Relaxed structures from a DFT study of an O vacancy holding one H in amorphous In-Ga oxide (In:Ga = 1:5)

They can include metastable forms and reference structures, such as a clean host or a free molecule. Learned potentials proposed many of the starting structures, and made any amorphous part.

A periodic cell (Ga60HIn12O107, charge -1), relaxed in HSE06:
180
Lattice="12.9607 0 0 0 12.9607 0 0 0 12.9607" pbc="T T T"
O 4.952 11.829 0.108
O 12.829 2.277 0.228
Ga 5.439 0.991 0.265
O 3.009 4.849 0.295
Ga 11.914 3.896 0.433
O 10.705 10.01 0.602
O 5.212 2.887 0.836
Ga 4.276 6.095 0.929
Ga 3.131 12.235 0.872
O 0.45 4.952 1.044
O 10.812 6.851 0.977
Ga 8.619 12.728 0.994
O 3.512 7.755 1.074
O 5.699 9.414 1.132
O 7.954 10.875 1.05
Ga 9.306 3.054 1.212
Ga 11.64 11.816 1.205
O 7.844 4.189 1.255
O 7.707 7.155 1.273
O 1.05 7.956 1.373
In 12.122 8.645 1.368
O 2.285 2.57 1.519
Ga 6.172 11.221 1.537
O 4.282 0.542 1.702
O 2.712 10.556 1.693
O 6.834 0.084 1.752
Ga 0.563 1.527 1.8
O 8.852 1.473 1.889
O 1.661 12.923 1.906
Ga 6.213 3.828 2.044
O 10.698 4.101 1.98
O 12.729 10.602 2.074
Ga 1.613 4.166 2.202
Ga 4.184 9.422 2.17
O 12.046 0.46 2.255
O 9.995 11.938 2.251
O 5.159 5.306 2.416
In 9.452 9.933 2.406
Ga 10.413 5.902 2.477
Ga 3.485 1.849 2.675
Ga 2.017 7.387 2.836
Ga 1.27 11.318 2.761
O 2.523 5.583 2.946
Ga 7.53 7.306 3.045
O 5.074 11.031 3.039
O 0.413 2.999 3.102
O 10.96 8.563 3.171
Ga 7.471 1.046 3.261
O 7.895 9.115 3.432
O 6.629 2.729 3.512
O 3.401 8.486 3.53
O 8.934 6.179 3.604
O 11.734 5.839 3.739
In 10.806 0.167 3.866
O 3.814 3.259 3.87
Ga 4.075 5.155 4.029
O 3.308 0.811 4.208
O 6.109 7.231 4.17
O 0.795 7.602 4.179
Ga 4.627 12.397 4.218
In 11.887 3.762 4.29
O 8.893 0.797 4.378
Ga 11.823 7.572 4.535
O 0.907 11.421 4.553
O 6.283 0.213 4.652
O 9.947 3.889 5.042
Ga 7.146 9.415 5.11
O 11.458 1.646 5.2
Ga 4.08 8.22 5.241
O 10.918 11.467 5.215
Ga 6.078 3.03 5.274
O 5.527 4.797 5.327
Ga 9.476 5.614 5.335
O 3.576 6.427 5.348
Ga 3.189 2.329 5.517
Ga 12.515 10.626 5.612
O 3.802 11.579 5.589
O 5.416 9.396 5.727
O 7.948 10.951 5.677
Ga 6.564 6.513 5.79
Ga 1.271 7.918 5.948
O 12.484 8.819 5.901
In 9.319 2.024 5.989
O 10.674 6.867 5.958
O 7.835 7.972 6.034
O 12.883 3.772 6.155
O 2.842 4.061 6.181
In 2.008 12.283 6.237
Ga 7.088 12.516 6.207
O 4.873 2.065 6.323
O 7.98 5.497 6.438
O 2.73 8.877 6.363
O 7.449 2.791 6.506
O 2.049 1.349 6.616
Ga 9.634 11.458 6.613
Ga 12.148 2.244 6.846
O 0.588 6.451 6.831
O 8.69 0.104 6.944
Ga 4.165 5.392 6.951
Ga 1.324 4.736 7.071
O 0.401 11.189 7.144
O 5.393 6.881 7.181
In 4.416 10.515 7.273
O 9.73 9.693 7.374
O 10.489 2.456 7.635
Ga 8.679 8.24 7.591
O 5.907 12.101 7.599
Ga 7.413 4.253 7.673
In 11.707 7.04 7.776
O 12.888 1.015 7.961
O 5.584 4.264 8.031
Ga 4.963 2.537 8.121
O 2.777 11.482 8.137
O 10.863 11.712 8.125
O 2.842 5.487 8.278
Ga 1.63 1.777 8.449
O 0.922 3.614 8.585
O 9.649 7.061 8.611
Ga 1.321 10.492 8.618
Ga 5.842 7.706 8.818
O 12.103 8.843 8.835
O 7.38 8.891 8.772
O 3.32 2.556 8.86
O 8.809 4.262 8.892
O 4.713 9.257 8.882
Ga 10.766 10.043 8.874
Ga 12.136 12.689 8.991
O 6.081 1.658 9.301
Ga 9.992 2.839 9.339
Ga 6.077 12.773 9.306
O 1.785 8.859 9.367
O 12.441 6.137 9.505
O 6.905 6.227 9.478
Ga 2.759 4.22 9.608
Ga 8.697 5.931 9.72
O 7.736 12.062 9.833
O 0.195 11.36 9.891
O 1.638 0.813 9.993
Ga 3.463 8.473 10.019
Ga 7.761 10.192 10.014
Ga 12.755 4.399 10.083
O 4.566 6.998 10.068
O 10.912 0.38 10.206
O 8.703 1.832 10.189
O 11.545 3.047 10.237
O 4.613 12.232 10.334
O 9.627 10.158 10.357
In 0.17 8.036 10.508
Ga 9.106 0.071 10.646
Ga 5.532 5.479 10.712
Ga 7.044 2.405 10.834
O 4.206 4.174 10.797
Ga 3.126 0.398 10.87
O 1.46 4.309 10.965
O 6.946 4.172 11.163
O 6.456 10.018 11.276
O 9.28 5.856 11.459
Ga 4.804 10.771 11.544
O 11.311 8.098 11.611
O 3.54 9.406 11.644
O 1.655 7.105 11.734
H 7.097 7.312 11.706
Ga 0.698 11.383 11.712
O 12.144 5.125 11.935
In 11.439 1.317 11.97
O 3.923 1.579 12.044
O 6.82 1.091 12.06
Ga 10.876 6.41 12.135
Ga 9.827 9.223 12.056
O 0.733 9.597 12.14
O 2.38 12.121 12.107
Ga 1.349 5.426 12.436
O 9.578 12.938 12.423
Ga 3.929 3.397 12.484
O 5.505 5.772 12.609
O 12.375 12.377 12.574
O 10.32 2.979 12.676
In 7.588 5.651 12.736
Ga 2.172 8.564 12.861
In 7.33 8.779 12.852

A periodic cell (Ga60In12O108), relaxed in r2SCAN:
180
Lattice="12.9607 0 0 0 12.9607 0 0 0 12.9607" pbc="T T T"
O 12.882 2.288 0.182
O 3.131 5.015 0.25
O 4.906 11.773 0.154
Ga 5.441 0.976 0.299
Ga 11.961 3.898 0.434
O 10.606 9.916 0.515
O 5.279 2.89 0.84
Ga 4.392 6.213 0.881
O 7.881 10.791 0.918
Ga 3.11 12.262 0.88
Ga 8.555 12.684 0.938
O 0.513 4.95 1.037
O 10.81 6.791 0.951
O 3.476 7.783 1.117
Ga 11.538 11.857 1.122
O 7.794 7.197 1.186
Ga 9.385 2.982 1.305
In 12.104 8.648 1.345
O 5.612 9.352 1.348
O 2.492 2.722 1.357
O 7.925 4.151 1.409
O 1.021 7.927 1.367
Ga 6.151 11.173 1.562
O 4.275 0.55 1.734
O 2.625 10.609 1.732
O 6.826 0.008 1.799
Ga 0.488 1.516 1.767
O 1.632 0.043 1.897
O 8.832 1.408 1.903
O 12.638 10.65 2.007
Ga 6.237 3.784 2.109
O 10.796 4.032 2.05
O 11.94 0.501 2.181
Ga 1.686 4.186 2.202
O 9.933 11.878 2.198
O 5.227 5.331 2.348
Ga 4.066 9.512 2.306
In 9.356 9.869 2.312
Ga 10.441 5.875 2.478
Ga 3.479 1.886 2.677
Ga 1.166 11.38 2.736
Ga 2.003 7.372 2.835
O 2.557 5.59 2.996
Ga 7.523 7.272 3.003
O 0.54 2.936 3.061
O 10.916 8.527 3.121
O 5.021 11.068 3.077
Ga 7.465 0.989 3.289
O 7.835 9.087 3.417
O 6.644 2.686 3.55
O 8.932 6.151 3.566
O 3.329 8.495 3.604
O 11.777 5.82 3.719
In 10.778 0.113 3.84
O 3.852 3.288 3.872
Ga 4.141 5.198 4.034
O 3.264 0.854 4.217
In 11.912 3.715 4.231
O 6.117 7.152 4.151
O 0.773 7.618 4.172
Ga 4.59 12.439 4.248
O 8.88 0.724 4.409
Ga 11.802 7.565 4.507
O 0.827 11.485 4.527
O 6.249 0.24 4.695
O 9.943 3.848 4.993
Ga 7.12 9.405 5.113
O 11.477 1.622 5.173
O 10.868 11.425 5.175
Ga 6.073 2.981 5.304
Ga 9.468 5.569 5.314
Ga 4.026 8.235 5.308
O 5.55 4.767 5.352
O 3.617 6.43 5.396
Ga 3.191 2.356 5.54
Ga 12.475 10.624 5.6
O 3.766 11.587 5.601
O 7.905 10.956 5.669
Ga 6.583 6.494 5.804
O 5.392 9.38 5.752
O 10.654 6.84 5.917
O 12.431 8.814 5.889
In 9.345 1.99 5.987
Ga 1.223 7.935 5.954
O 7.828 7.965 6.037
O 12.917 3.762 6.096
O 2.858 4.074 6.216
In 1.97 12.316 6.245
Ga 7.064 12.523 6.245
O 4.861 2.06 6.381
O 2.674 8.896 6.413
O 7.458 2.727 6.522
O 8.002 5.463 6.463
Ga 9.6 11.448 6.59
O 2.072 1.379 6.656
Ga 12.172 2.255 6.831
O 0.586 6.446 6.842
O 8.674 0.093 6.993
Ga 4.179 5.381 6.997
Ga 1.321 4.734 7.09
O 0.408 11.152 7.117
O 5.457 6.821 7.25
In 4.406 10.546 7.304
O 9.724 9.693 7.362
O 10.508 2.498 7.633
Ga 8.64 8.271 7.616
O 5.893 12.117 7.644
Ga 7.439 4.183 7.67
In 11.669 7.004 7.745
O 12.907 1.001 7.927
O 10.915 11.738 8.015
O 5.628 4.238 8.129
Ga 4.984 2.5 8.195
O 2.761 11.522 8.169
O 2.849 5.465 8.332
Ga 1.624 1.801 8.479
O 0.859 3.593 8.566
O 9.622 7.05 8.601
Ga 1.331 10.47 8.593
O 12.091 8.811 8.794
O 7.35 8.919 8.789
Ga 10.825 10.09 8.803
Ga 5.833 7.721 8.863
O 4.655 9.226 8.876
O 3.333 2.554 8.953
O 8.754 4.213 8.977
Ga 12.157 12.684 8.963
O 1.77 8.833 9.334
O 6.098 1.61 9.386
Ga 9.978 2.762 9.358
Ga 6.113 12.704 9.381
O 12.413 6.084 9.486
Ga 2.858 4.239 9.702
Ga 8.705 5.932 9.728
O 6.922 6.342 9.746
O 0.185 11.327 9.866
O 1.573 0.842 10.036
Ga 3.424 8.43 10.026
O 7.675 11.887 10.03
Ga 12.773 4.351 10.071
O 4.516 6.954 10.066
O 10.911 0.365 10.156
O 8.712 1.733 10.238
O 11.535 3.007 10.273
Ga 7.755 9.959 10.287
O 9.818 10.407 10.345
O 4.569 12.24 10.345
In 0.184 7.972 10.437
Ga 9.152 12.864 10.638
Ga 5.54 5.488 10.769
Ga 3.092 0.416 10.864
Ga 7.074 2.347 10.915
O 4.24 4.181 10.965
O 1.489 4.275 10.984
O 6.159 9.821 11.282
O 6.897 4.124 11.354
O 9.272 5.805 11.479
Ga 4.637 10.795 11.545
O 11.357 8.015 11.556
O 8.409 8.653 11.583
O 1.671 7.11 11.696
O 3.435 9.375 11.659
Ga 0.682 11.358 11.693
Ga 10.089 9.322 11.826
In 11.444 1.348 11.911
O 12.18 5.099 11.924
O 3.918 1.533 12.084
Ga 10.885 6.353 12.12
O 2.381 12.083 12.097
O 6.87 1.03 12.158
O 0.647 9.58 12.166
Ga 1.401 5.446 12.428
O 9.632 12.879 12.437
O 5.773 6.4 12.534
O 12.369 12.389 12.533
O 10.328 2.998 12.717
Ga 3.779 3.308 12.679
In 7.717 5.475 12.816
In 6.749 8.525 12.843
Ga 2.121 8.56 12.866

A periodic cell (Ga60HIn12O107, charge +1), relaxed in r2SCAN:
180
Lattice="12.9607 0 0 0 12.9607 0 0 0 12.9607" pbc="T T T"
In 7.489 5.46 0.008
O 4.912 11.786 0.063
Ga 5.363 1.016 0.18
O 12.955 2.295 0.194
O 3.233 5.11 0.235
Ga 11.982 3.892 0.417
O 10.724 9.997 0.418
O 7.72 11.132 0.377
Ga 4.551 6.355 0.71
O 5.199 2.855 0.923
Ga 3.101 12.222 0.863
O 0.546 4.974 0.989
O 10.895 6.804 1.024
Ga 11.47 11.688 1.031
Ga 8.641 12.764 1.038
O 3.549 7.86 1.077
O 7.954 7.174 1.186
O 2.515 2.764 1.348
Ga 9.399 2.96 1.29
O 7.874 3.952 1.348
In 12.073 8.637 1.314
O 5.82 9.415 1.301
O 1.053 7.973 1.404
Ga 6.087 11.282 1.522
O 2.643 10.521 1.644
O 4.301 0.524 1.665
Ga 0.504 1.433 1.756
O 5.771 5.573 1.835
O 1.642 12.918 1.921
O 6.952 12.923 1.94
O 10.811 4.028 2.028
O 11.925 0.41 2.088
O 9.049 1.376 2.085
O 12.573 10.6 2.095
Ga 6.146 3.826 2.238
Ga 1.632 4.164 2.194
Ga 4.169 9.439 2.193
O 9.85 11.746 2.244
Ga 3.761 2.076 2.51
Ga 10.487 5.845 2.51
Ga 1.171 11.277 2.706
Ga 2.076 7.353 2.812
O 0.512 2.881 3.032
O 2.591 5.531 3.001
Ga 7.6 7.314 2.951
O 4.952 11.101 3.019
O 11.157 8.441 3.306
Ga 7.485 1.008 3.388
O 7.987 9.162 3.398
In 9.849 10.015 3.436
O 4.49 3.517 3.52
O 8.988 6.163 3.597
O 3.437 8.458 3.556
In 10.69 0.243 3.687
O 6.9 2.767 3.654
O 11.848 5.703 3.741
O 3.405 1.085 4.088
O 6.195 7.303 4.143
In 11.904 3.616 4.239
O 0.936 7.474 4.243
Ga 4.56 12.483 4.203
O 8.844 0.581 4.523
Ga 3.674 4.996 4.455
O 0.85 11.322 4.524
Ga 12.01 7.366 4.609
O 6.208 0.254 4.725
O 9.933 3.776 4.999
O 10.805 11.196 5.039
Ga 7.104 9.362 5.058
O 11.436 1.53 5.178
Ga 6.016 3.089 5.267
Ga 9.522 5.517 5.319
Ga 4.092 8.266 5.268
O 2.539 3.909 5.533
O 5.428 4.883 5.535
Ga 3.104 2.148 5.586
O 3.474 6.502 5.602
Ga 12.493 10.435 5.555
O 7.95 10.916 5.613
O 3.729 11.748 5.616
Ga 6.667 6.532 5.739
O 5.398 9.481 5.714
In 9.243 1.963 6.02
O 10.747 6.727 5.965
Ga 1.445 7.766 6.011
O 7.929 7.972 5.977
O 12.572 8.652 5.978
O 12.815 3.679 6.161
Ga 7.057 12.465 6.213
In 1.85 12.185 6.286
O 4.779 2.235 6.395
O 8.015 5.45 6.422
O 2.753 8.961 6.397
O 7.375 2.76 6.557
Ga 9.593 11.419 6.617
O 2.012 1.251 6.709
Ga 12.062 2.17 6.854
O 0.664 6.334 6.863
O 8.631 0.036 7.034
Ga 1.333 4.591 6.959
O 0.236 11.102 7.114
Ga 4.446 5.582 7.173
O 5.578 7.037 7.188
O 9.804 9.637 7.306
In 4.333 10.562 7.288
Ga 8.698 8.231 7.578
O 5.882 12.091 7.625
O 10.414 2.438 7.658
Ga 7.486 4.215 7.693
In 11.757 7.038 7.77
O 12.837 0.963 7.962
O 2.948 5.075 8.044
O 10.791 11.715 8.109
Ga 4.974 2.609 8.217
O 5.689 4.342 8.239
O 2.622 11.412 8.159
Ga 1.56 1.726 8.519
O 0.969 3.575 8.592
O 9.654 7.081 8.644
Ga 1.163 10.359 8.584
O 7.38 9.02 8.659
O 12.125 8.869 8.844
Ga 5.869 7.857 8.859
Ga 10.753 10.033 8.865
O 3.34 2.401 8.991
O 8.789 4.298 8.999
O 4.688 9.349 8.961
Ga 12.07 12.662 9.006
O 1.724 8.76 9.326
Ga 6.074 12.816 9.308
O 6.119 1.703 9.356
Ga 9.99 2.845 9.39
O 12.465 6.139 9.511
Ga 2.766 4.114 9.648
O 6.927 6.462 9.672
Ga 8.695 5.997 9.799
O 4.418 6.908 9.776
O 0.116 11.312 9.87
Ga 3.396 8.436 9.993
Ga 7.738 10.223 9.99
O 7.691 12.101 9.968
O 1.501 0.816 10.092
Ga 12.75 4.421 10.131
O 10.869 0.399 10.202
O 11.59 3.013 10.222
O 8.697 1.889 10.298
O 9.592 10.149 10.341
O 4.577 12.28 10.303
In 0.116 8.01 10.559
Ga 9.099 0.117 10.732
Ga 5.513 5.563 10.658
Ga 3.078 0.431 10.844
Ga 7.028 2.444 10.922
O 4.186 4.239 10.883
O 1.473 4.336 10.999
O 6.392 9.945 11.229
O 6.798 4.199 11.334
Ga 4.726 10.767 11.442
O 9.112 5.9 11.59
O 11.203 8.009 11.565
O 3.51 9.38 11.614
O 1.702 7.169 11.726
Ga 0.692 11.382 11.667
In 11.533 1.324 11.947
O 12.072 5.105 11.925
O 3.912 1.613 12.008
Ga 9.776 9.185 12.009
O 2.385 12.103 12.081
O 6.868 1.091 12.156
Ga 10.779 6.351 12.19
O 0.681 9.6 12.152
O 5.797 6.62 12.274
Ga 1.515 5.502 12.446
O 9.662 0.004 12.498
H 7.371 11.323 12.452
Ga 3.807 3.398 12.634
O 12.411 12.388 12.55
O 10.381 2.935 12.72
In 7.254 8.697 12.841
Ga 2.153 8.638 12.894

A periodic cell (Ga60HIn12O107, charge +1), relaxed in HSE06:
180
Lattice="12.9607 0 0 0 12.9607 0 0 0 12.9607" pbc="T T T"
O 4.902 11.786 0.069
Ga 5.328 1.062 0.15
O 12.903 2.283 0.204
O 3.225 5.021 0.221
Ga 11.941 3.879 0.4
O 10.796 10.007 0.432
O 7.712 11.158 0.39
Ga 4.523 6.308 0.724
O 5.153 2.899 0.852
Ga 3.104 12.212 0.875
O 0.528 4.95 0.967
O 10.875 6.862 1.029
O 3.556 7.842 1.055
Ga 11.537 11.682 1.087
Ga 8.671 12.761 1.066
O 7.885 7.162 1.18
Ga 9.35 2.981 1.259
O 7.807 3.946 1.308
O 5.837 9.451 1.318
O 1.057 7.973 1.414
In 12.086 8.642 1.378
O 2.326 2.635 1.524
Ga 6.066 11.324 1.537
O 4.31 0.553 1.634
O 2.66 10.511 1.651
Ga 0.574 1.477 1.768
O 5.699 5.581 1.914
O 1.664 12.896 1.942
O 10.738 4.088 1.954
O 6.988 12.917 1.967
O 11.992 0.399 2.114
O 9.075 1.393 2.085
O 12.619 10.584 2.138
Ga 6.083 3.825 2.22
Ga 1.548 4.157 2.237
Ga 4.174 9.427 2.175
O 9.888 11.753 2.258
Ga 3.702 2.04 2.536
Ga 10.473 5.868 2.494
Ga 1.209 11.274 2.737
Ga 2.067 7.348 2.822
O 2.55 5.519 2.991
Ga 7.604 7.324 2.951
O 4.93 11.126 3.018
O 0.368 2.932 3.06
O 11.148 8.473 3.337
Ga 7.479 1.009 3.406
O 8.016 9.165 3.403
O 4.452 3.497 3.473
O 3.444 8.444 3.536
In 9.85 10.051 3.492
In 10.691 0.327 3.646
O 6.855 2.752 3.632
O 8.985 6.183 3.594
O 11.812 5.72 3.739
O 3.428 1.052 4.117
O 6.223 7.345 4.161
O 0.923 7.469 4.245
Ga 4.581 12.468 4.242
In 11.866 3.658 4.299
Ga 3.669 4.974 4.417
O 8.859 0.603 4.513
Ga 11.996 7.378 4.618
O 0.886 11.311 4.551
O 6.231 0.229 4.747
O 9.913 3.796 5.011
Ga 7.11 9.341 5.056
O 10.822 11.195 5.065
O 11.402 1.541 5.205
Ga 4.094 8.255 5.25
Ga 6.042 3.09 5.272
Ga 9.517 5.543 5.314
O 2.542 3.892 5.518
O 5.441 4.871 5.495
Ga 3.119 2.137 5.597
O 3.507 6.48 5.556
Ga 12.509 10.45 5.568
O 7.971 10.894 5.609
O 3.746 11.731 5.642
Ga 6.671 6.539 5.74
O 5.4 9.468 5.708
In 9.253 1.952 6.029
O 10.757 6.726 5.977
Ga 1.421 7.781 6.009
O 7.936 7.972 6
O 12.578 8.665 5.975
O 12.805 3.682 6.184
Ga 7.079 12.431 6.223
In 1.874 12.168 6.302
O 4.797 2.236 6.383
O 8.012 5.453 6.409
O 2.762 8.93 6.385
O 7.398 2.765 6.549
Ga 9.622 11.416 6.625
O 2.018 1.23 6.7
Ga 12.053 2.171 6.87
Ga 1.334 4.599 6.939
O 0.655 6.339 6.851
O 8.65 0.021 7.02
Ga 4.448 5.57 7.122
O 0.259 11.101 7.127
O 5.577 7.024 7.179
O 9.807 9.647 7.332
In 4.354 10.547 7.285
Ga 8.706 8.241 7.595
O 5.904 12.066 7.632
O 10.405 2.442 7.662
Ga 7.496 4.223 7.681
In 11.761 7.037 7.78
O 12.837 0.974 7.971
O 2.946 5.103 8
O 10.815 11.713 8.124
Ga 4.985 2.61 8.205
O 5.697 4.337 8.194
O 2.645 11.384 8.157
Ga 1.575 1.725 8.5
O 0.991 3.578 8.574
O 9.657 7.072 8.64
Ga 1.176 10.367 8.602
O 7.393 9.008 8.686
Ga 5.873 7.853 8.843
O 3.341 2.429 8.941
O 12.131 8.858 8.851
O 4.71 9.354 8.949
Ga 10.772 10.035 8.876
O 8.784 4.304 8.998
Ga 12.083 12.672 9.022
O 6.109 1.683 9.341
O 1.733 8.765 9.336
Ga 6.077 12.796 9.311
Ga 9.987 2.857 9.39
O 12.479 6.144 9.506
Ga 2.722 4.127 9.579
O 6.932 6.456 9.655
Ga 8.698 6 9.798
O 4.429 6.933 9.767
O 0.128 11.317 9.881
O 1.541 0.789 10.048
Ga 3.414 8.458 9.98
Ga 7.751 10.21 10.015
O 7.695 12.088 9.976
Ga 12.727 4.435 10.147
O 10.883 0.395 10.226
O 11.582 3.031 10.204
O 8.693 1.876 10.267
O 9.607 10.146 10.346
O 4.592 12.259 10.321
Ga 5.519 5.579 10.622
In 0.132 8 10.559
Ga 9.103 0.116 10.719
Ga 3.082 0.398 10.843
O 4.181 4.272 10.77
Ga 7.034 2.43 10.894
O 1.463 4.346 10.97
O 6.774 4.174 11.307
O 6.417 9.927 11.26
O 11.206 8.008 11.534
Ga 4.754 10.747 11.466
O 9.097 5.925 11.594
O 3.519 9.379 11.607
O 1.684 7.138 11.747
Ga 0.695 11.369 11.68
O 12.023 5.104 11.926
In 11.499 1.284 11.997
O 3.89 1.641 11.965
Ga 9.844 9.22 12.022
O 6.833 1.101 12.14
O 0.71 9.586 12.133
O 2.375 12.115 12.098
Ga 10.766 6.377 12.203
O 5.741 6.505 12.277
Ga 1.519 5.462 12.447
O 9.631 0.012 12.491
Ga 3.933 3.452 12.452
H 7.385 11.376 12.468
O 12.409 12.365 12.564
O 10.344 2.905 12.701
In 7.466 5.463 12.936
Ga 2.156 8.608 12.886
In 7.365 8.81 12.928

A periodic cell (Ga60HIn12O107, charge +1), relaxed in r2SCAN:
180
Lattice="12.9607 0 0 0 12.9607 0 0 0 12.9607" pbc="T T T"
In 7.329 5.462 0.074
O 4.976 11.802 0.107
O 12.9 2.262 0.228
Ga 5.466 0.939 0.285
O 3.232 4.986 0.251
Ga 11.95 3.86 0.427
O 10.626 9.897 0.585
Ga 4.487 6.318 0.701
O 5.194 2.842 0.933
Ga 3.132 12.229 0.891
O 0.531 4.957 0.962
O 10.832 6.822 1.024
O 7.922 10.79 1.015
Ga 8.643 12.665 1.037
O 3.49 7.793 1.101
O 7.894 7.216 1.16
O 5.673 9.382 1.204
Ga 11.61 11.809 1.179
Ga 9.356 2.944 1.252
O 7.85 3.967 1.357
O 1.052 7.907 1.355
In 12.128 8.619 1.394
O 2.372 2.668 1.485
Ga 6.158 11.212 1.579
O 4.304 0.514 1.74
O 2.68 10.532 1.683
O 6.879 0.048 1.793
Ga 0.594 1.5 1.812
O 5.775 5.574 1.812
O 1.669 12.912 1.932
O 8.99 1.359 1.993
O 10.753 4.044 1.986
O 12.704 10.584 2.019
O 12.037 0.443 2.232
Ga 1.587 4.183 2.23
Ga 4.148 9.442 2.225
Ga 6.113 3.81 2.268
O 9.994 11.837 2.254
Ga 3.725 2.066 2.542
Ga 10.381 5.835 2.492
In 9.451 9.834 2.464
Ga 2.065 7.348 2.799
Ga 1.231 11.292 2.751
Ga 7.403 7.207 2.931
O 2.578 5.532 3.012
O 0.429 2.969 3.082
O 5.03 11.061 3.064
O 10.997 8.536 3.221
Ga 7.531 1.03 3.306
O 7.793 9.044 3.363
O 4.486 3.53 3.497
O 8.868 6.136 3.568
O 3.406 8.453 3.566
O 6.9 2.772 3.653
O 11.722 5.771 3.744
In 10.804 0.117 3.853
O 3.396 1.091 4.127
O 6.033 7.127 4.146
O 0.841 7.527 4.167
Ga 4.589 12.502 4.173
In 11.851 3.671 4.279
O 8.88 0.62 4.46
Ga 3.677 4.987 4.467
Ga 11.869 7.488 4.541
O 0.841 11.341 4.543
O 6.237 0.285 4.674
O 9.886 3.823 5.001
Ga 7.135 9.425 5.063
O 11.436 1.6 5.217
O 10.883 11.403 5.198
Ga 6.008 3.042 5.27
Ga 9.477 5.565 5.301
Ga 4.099 8.227 5.263
O 2.526 3.902 5.539
Ga 3.084 2.143 5.622
O 5.405 4.823 5.583
O 3.464 6.478 5.604
Ga 12.443 10.503 5.596
O 3.745 11.738 5.57
O 5.41 9.444 5.704
O 7.925 10.953 5.657
Ga 6.64 6.517 5.75
O 10.67 6.809 5.949
Ga 1.374 7.83 5.934
O 7.888 7.969 5.937
O 12.522 8.698 5.934
In 9.258 1.974 5.984
O 12.778 3.748 6.2
Ga 7.059 12.52 6.202
In 1.875 12.173 6.27
O 4.771 2.202 6.407
O 2.736 8.957 6.355
O 8.002 5.469 6.463
O 7.372 2.736 6.551
Ga 9.607 11.461 6.603
O 1.974 1.241 6.719
O 0.666 6.38 6.838
Ga 12.068 2.207 6.887
Ga 1.326 4.626 6.95
O 8.639 0.086 7.011
Ga 4.428 5.578 7.176
O 5.564 7.027 7.194
In 4.364 10.569 7.243
O 0.265 11.114 7.151
O 9.823 9.662 7.281
Ga 8.716 8.261 7.503
O 10.4 2.479 7.646
O 5.859 12.142 7.596
Ga 7.472 4.179 7.676
In 11.769 7.047 7.727
O 12.812 0.996 8.017
O 2.929 5.091 8.048
O 2.677 11.435 8.146
Ga 4.971 2.605 8.219
O 10.766 11.723 8.165
O 5.693 4.341 8.273
Ga 1.558 1.703 8.537
O 0.968 3.574 8.587
O 9.668 7.112 8.597
O 7.415 9.019 8.644
Ga 1.215 10.411 8.605
Ga 5.885 7.882 8.833
O 12.127 8.853 8.836
Ga 10.762 10.026 8.849
O 4.723 9.375 8.936
O 3.331 2.404 8.972
O 8.779 4.279 9.004
Ga 12.057 12.662 9.032
O 1.764 8.8 9.327
Ga 6.058 12.81 9.3
O 6.104 1.701 9.356
Ga 10.002 2.795 9.387
O 12.451 6.132 9.496
Ga 2.743 4.1 9.625
Ga 8.674 5.998 9.634
O 6.935 6.499 9.685
O 4.426 6.923 9.74
O 0.139 11.33 9.897
O 7.693 12.09 9.891
Ga 3.442 8.473 9.981
Ga 7.751 10.23 9.983
O 1.541 0.806 10.118
Ga 12.753 4.402 10.086
O 10.838 0.419 10.212
O 11.596 3.001 10.212
O 8.678 1.884 10.274
O 9.612 10.137 10.349
O 4.598 12.25 10.331
In 0.172 8.004 10.512
Ga 5.505 5.565 10.608
Ga 9.048 0.109 10.725
O 4.203 4.218 10.832
Ga 3.109 0.405 10.88
Ga 7.021 2.454 10.908
O 1.462 4.32 10.984
O 6.43 9.914 11.235
O 6.837 4.227 11.32
O 9.084 6.176 11.542
Ga 4.788 10.765 11.507
O 11.274 8.04 11.569
O 3.55 9.373 11.626
O 1.722 7.12 11.709
H 8.808 7.131 11.68
Ga 0.708 11.373 11.697
O 12.016 5.044 11.902
In 11.499 1.298 11.964
Ga 9.836 9.199 11.994
O 6.861 1.106 12.112
O 3.945 1.564 12.063
O 0.711 9.578 12.129
O 2.4 12.088 12.118
Ga 10.909 6.391 12.218
O 5.689 6.548 12.247
Ga 1.545 5.452 12.443
Ga 3.927 3.362 12.538
O 9.591 12.864 12.466
O 12.368 12.348 12.556
O 10.337 2.921 12.683
Ga 2.169 8.597 12.864
In 7.289 8.887 12.918
